Relaxed structures from a DFT study of SiHOH adsorbed on Mo/Si-terminated tetragonal MoSi2(110)

They can include metastable forms and reference structures, such as a clean host or a free molecule. Learned potentials proposed many of the starting structures, and made any amorphous part.

A slab (H2Mo28OSi57), relaxed in rev-vdW-DF2 with the first 42 atoms held:
88
Lattice="12.0174 0 0 -6.0044 10.4182 0 0 0 22.5" pbc="T T F"
Si 10.746 0.245 6
Mo 8.155 0.744 6
Si 5.564 1.243 6
Si 3.021 1.733 6
Mo 0.43 2.232 6
Si 9.857 2.732 6
Si 7.314 3.222 6
Mo 4.723 3.721 6
Si 2.132 4.22 6
Si -0.411 4.71 6
Mo -3.002 5.209 6
Si 6.424 5.708 6
Si 3.881 6.198 6
Mo 1.29 6.697 6
Si -1.301 7.197 6
Si -3.844 7.686 6
Mo 5.583 8.186 6
Si 2.992 8.685 6
Si 0.449 9.175 6
Mo -2.142 9.674 6
Si -4.733 10.173 6
Mo 0 0 8.274
Si 9.426 0.499 8.274
Si 6.884 0.989 8.274
Mo 4.293 1.488 8.274
Si 1.702 1.988 8.274
Si -0.841 2.477 8.274
Mo 8.585 2.977 8.274
Si 5.994 3.476 8.274
Si 3.451 3.966 8.274
Mo 0.86 4.465 8.274
Si -1.731 4.964 8.274
Si 7.744 5.454 8.274
Mo 5.153 5.953 8.274
Si 2.562 6.452 8.274
Si 0.019 6.942 8.274
Mo -2.572 7.441 8.274
Si 6.854 7.941 8.274
Si 4.312 8.431 8.274
Mo 1.721 8.93 8.274
Si -0.871 9.429 8.274
Si -3.413 9.919 8.274
Mo 8.157 0.752 10.5
Mo 0.431 2.237 10.518
Mo 4.731 3.715 10.507
Mo 9.011 5.205 10.508
Si 3.899 6.188 10.545
Si -1.319 7.196 10.546
Mo 5.582 8.189 10.507
Mo -2.144 9.679 10.506
Si 10.74 0.246 10.558
Si 5.567 1.24 10.56
Si 3.016 1.736 10.572
Si 9.864 2.729 10.574
Si 7.314 3.217 10.565
Si 2.147 4.207 10.586
Si -0.428 4.704 10.589
Si 6.441 5.704 10.553
Mo 1.288 6.681 10.614
Si -3.858 7.694 10.553
Si 2.994 8.693 10.592
Si 0.451 9.183 10.59
Si -4.733 10.176 10.559
Mo 0 0.008 12.703
Mo 4.297 1.488 12.715
Mo 8.58 2.959 12.716
Mo 5.197 5.942 12.694
Mo -2.613 7.461 12.695
Si 9.403 0.496 12.797
Si 6.905 0.971 12.797
Si 1.668 1.992 12.838
Si -0.804 2.47 12.841
Si 5.983 3.471 12.811
Si 3.516 3.953 12.835
Mo 0.855 4.432 12.802
Si -1.798 4.969 12.844
Si 7.776 5.45 12.827
Si 2.752 6.496 12.831
Si -0.14 7.052 12.831
Si 6.828 7.947 12.816
Si 4.377 8.446 12.849
Mo 1.726 8.95 12.762
Si -0.926 9.463 12.838
Si -3.408 9.933 12.8
Si 1.22 6.331 14.512
H 0.872 4.595 14.634
O 1.243 6.447 16.163
H 1.425 7.336 16.51

A slab (H2Mo28OSi57), relaxed in rev-vdW-DF2 with the first 42 atoms held:
88
Lattice="12.0174 0 0 -6.0044 10.4182 0 0 0 22.5" pbc="T T F"
Si 10.746 0.245 6
Mo 8.155 0.744 6
Si 5.564 1.243 6
Si 3.021 1.733 6
Mo 0.43 2.232 6
Si 9.857 2.732 6
Si 7.314 3.222 6
Mo 4.723 3.721 6
Si 2.132 4.22 6
Si -0.411 4.71 6
Mo -3.002 5.209 6
Si 6.424 5.708 6
Si 3.881 6.198 6
Mo 1.29 6.697 6
Si -1.301 7.197 6
Si -3.844 7.686 6
Mo 5.583 8.186 6
Si 2.992 8.685 6
Si 0.449 9.175 6
Mo -2.142 9.674 6
Si -4.733 10.173 6
Mo 0 0 8.274
Si 9.426 0.499 8.274
Si 6.884 0.989 8.274
Mo 4.293 1.488 8.274
Si 1.702 1.988 8.274
Si -0.841 2.477 8.274
Mo 8.585 2.977 8.274
Si 5.994 3.476 8.274
Si 3.451 3.966 8.274
Mo 0.86 4.465 8.274
Si -1.731 4.964 8.274
Si 7.744 5.454 8.274
Mo 5.153 5.953 8.274
Si 2.562 6.452 8.274
Si 0.019 6.942 8.274
Mo -2.572 7.441 8.274
Si 6.854 7.941 8.274
Si 4.312 8.431 8.274
Mo 1.721 8.93 8.274
Si -0.871 9.429 8.274
Si -3.413 9.919 8.274
Mo 8.154 0.743 10.516
Mo 0.433 2.244 10.545
Mo 4.73 3.721 10.513
Mo 9.01 5.212 10.514
Mo 1.288 6.689 10.532
Mo 5.583 8.188 10.514
Mo -2.142 9.674 10.512
Si 10.743 0.243 10.57
Si 5.566 1.241 10.568
Si 3.027 1.735 10.566
Si 9.849 2.735 10.563
Si 7.313 3.221 10.569
Si 2.149 4.22 10.555
Si -0.429 4.714 10.561
Si 6.424 5.71 10.568
Si 3.883 6.201 10.576
Si -1.302 7.198 10.574
Si -3.844 7.689 10.568
Si 2.991 8.683 10.57
Si 0.448 9.173 10.569
Si -4.731 10.173 10.569
Mo 0 0.002 12.722
Mo 4.296 1.489 12.72
Mo 8.583 2.976 12.722
Mo 0.857 4.456 12.742
Mo 5.157 5.958 12.723
Mo -2.574 7.446 12.725
Mo 1.717 8.924 12.722
Si 9.389 0.491 12.832
Si 6.906 0.988 12.824
Si 1.697 1.955 12.828
Si -0.863 2.444 12.805
Si 5.973 3.48 12.826
Si 3.487 3.966 12.824
Si -1.759 4.969 12.842
Si 7.769 5.451 12.821
Si 6.829 7.945 12.82
Si 4.34 8.426 12.825
Si -0.894 9.432 12.818
Si -3.382 9.913 12.825
Si 2.526 6.451 12.855
Si 0.043 6.933 12.852
Si 0.689 3.582 14.99
H -0.508 3.154 15.798
H 2.793 3.316 15.762
O 1.882 3.166 16.072

A slab (H2Mo28OSi57), relaxed in rev-vdW-DF2 with the first 42 atoms held:
88
Lattice="12.0174 0 0 -6.0044 10.4182 0 0 0 22.5" pbc="T T F"
Si 10.746 0.245 6
Mo 8.155 0.744 6
Si 5.564 1.243 6
Si 3.021 1.733 6
Mo 0.43 2.232 6
Si 9.857 2.732 6
Si 7.314 3.222 6
Mo 4.723 3.721 6
Si 2.132 4.22 6
Si -0.411 4.71 6
Mo -3.002 5.209 6
Si 6.424 5.708 6
Si 3.881 6.198 6
Mo 1.29 6.697 6
Si -1.301 7.197 6
Si -3.844 7.686 6
Mo 5.583 8.186 6
Si 2.992 8.685 6
Si 0.449 9.175 6
Mo -2.142 9.674 6
Si -4.733 10.173 6
Mo 0 0 8.274
Si 9.426 0.499 8.274
Si 6.884 0.989 8.274
Mo 4.293 1.488 8.274
Si 1.702 1.988 8.274
Si -0.841 2.477 8.274
Mo 8.585 2.977 8.274
Si 5.994 3.476 8.274
Si 3.451 3.966 8.274
Mo 0.86 4.465 8.274
Si -1.731 4.964 8.274
Si 7.744 5.454 8.274
Mo 5.153 5.953 8.274
Si 2.562 6.452 8.274
Si 0.019 6.942 8.274
Mo -2.572 7.441 8.274
Si 6.854 7.941 8.274
Si 4.312 8.431 8.274
Mo 1.721 8.93 8.274
Si -0.871 9.429 8.274
Si -3.413 9.919 8.274
Mo 8.153 0.733 10.545
Mo 0.43 2.234 10.516
Mo 4.722 3.721 10.513
Mo 9.015 5.207 10.514
Mo 1.292 6.705 10.532
Mo 5.59 8.183 10.512
Mo -2.147 9.674 10.514
Si 10.752 0.242 10.566
Si 5.556 1.242 10.564
Si 3.018 1.735 10.568
Si 9.858 2.731 10.571
Si 7.311 3.223 10.568
Si 2.131 4.222 10.57
Si -0.412 4.71 10.57
Si 6.425 5.707 10.567
Si 3.882 6.197 10.576
Si -1.302 7.194 10.573
Si -3.842 7.684 10.568
Si 3.009 8.678 10.554
Si 0.431 9.176 10.563
Si -4.731 10.174 10.569
Mo 4.287 1.49 12.721
Mo 8.583 2.975 12.723
Mo 0.861 4.47 12.722
Mo 5.158 5.95 12.725
Mo -2.573 7.437 12.723
Mo 1.721 8.939 12.743
Mo -6.004 10.417 12.721
Si 9.435 0.531 12.821
Si 6.875 1.029 12.811
Si 1.675 1.987 12.823
Si -0.806 2.482 12.833
Si 5.962 3.486 12.824
Si 3.475 3.968 12.82
Si -1.761 4.966 12.825
Si 7.768 5.45 12.818
Si 0.047 6.94 12.848
Si 6.837 7.946 12.82
Si 4.346 8.422 12.821
Si -0.9 9.431 12.846
Si -3.388 9.915 12.827
Si 2.532 6.466 12.858
Si 1.865 9.819 14.989
H 6.9 0.224 15.796
H 3.926 9.323 15.76
O 3.127 9.787 16.071

A slab (H2Mo28OSi57), relaxed in rev-vdW-DF2 with the first 42 atoms held:
88
Lattice="12.0174 0 0 -6.0044 10.4182 0 0 0 22.5" pbc="T T F"
Si 10.746 0.245 6
Mo 8.155 0.744 6
Si 5.564 1.243 6
Si 3.021 1.733 6
Mo 0.43 2.232 6
Si 9.857 2.732 6
Si 7.314 3.222 6
Mo 4.723 3.721 6
Si 2.132 4.22 6
Si -0.411 4.71 6
Mo -3.002 5.209 6
Si 6.424 5.708 6
Si 3.881 6.198 6
Mo 1.29 6.697 6
Si -1.301 7.197 6
Si -3.844 7.686 6
Mo 5.583 8.186 6
Si 2.992 8.685 6
Si 0.449 9.175 6
Mo -2.142 9.674 6
Si -4.733 10.173 6
Mo 0 0 8.274
Si 9.426 0.499 8.274
Si 6.884 0.989 8.274
Mo 4.293 1.488 8.274
Si 1.702 1.988 8.274
Si -0.841 2.477 8.274
Mo 8.585 2.977 8.274
Si 5.994 3.476 8.274
Si 3.451 3.966 8.274
Mo 0.86 4.465 8.274
Si -1.731 4.964 8.274
Si 7.744 5.454 8.274
Mo 5.153 5.953 8.274
Si 2.562 6.452 8.274
Si 0.019 6.942 8.274
Mo -2.572 7.441 8.274
Si 6.854 7.941 8.274
Si 4.312 8.431 8.274
Mo 1.721 8.93 8.274
Si -0.871 9.429 8.274
Si -3.413 9.919 8.274
Mo 8.162 0.745 10.513
Mo 0.425 2.235 10.514
Mo 4.72 3.712 10.532
Mo -3.002 5.211 10.514
Mo 1.291 6.697 10.512
Mo 5.582 8.184 10.516
Mo -2.139 9.685 10.545
Si 10.745 0.245 10.569
Si 5.582 1.244 10.555
Si 3.003 1.737 10.561
Si 9.857 2.734 10.568
Si 7.315 3.225 10.576
Si 2.13 4.221 10.574
Si -0.411 4.712 10.568
Si 6.424 5.706 10.57
Si 3.881 6.196 10.569
Si -1.299 7.197 10.569
Si -3.846 7.685 10.57
Si 2.994 8.683 10.568
Si 0.455 9.176 10.567
Si -4.74 10.177 10.563
Mo 12.015 -0.001 12.722
Mo 4.289 1.479 12.742
Mo 8.589 2.982 12.723
Mo 0.858 4.469 12.725
Mo 5.149 5.947 12.722
Mo -2.573 7.444 12.722
Mo 1.724 8.931 12.72
Si 9.405 0.503 12.826
Si 6.919 0.989 12.824
Si 1.673 1.993 12.842
Si -0.816 2.474 12.821
Si -1.756 4.969 12.82
Si 7.772 5.45 12.825
Si 2.538 6.456 12.819
Si 0.05 6.936 12.825
Si 6.817 7.932 12.832
Si 4.334 8.429 12.824
Si -0.875 9.396 12.829
Si -3.435 9.886 12.805
Si 5.959 3.474 12.855
Si 3.475 3.957 12.852
Si 4.124 0.612 14.992
H 2.928 0.182 15.799
H 6.229 0.357 15.765
O 5.318 0.203 16.075
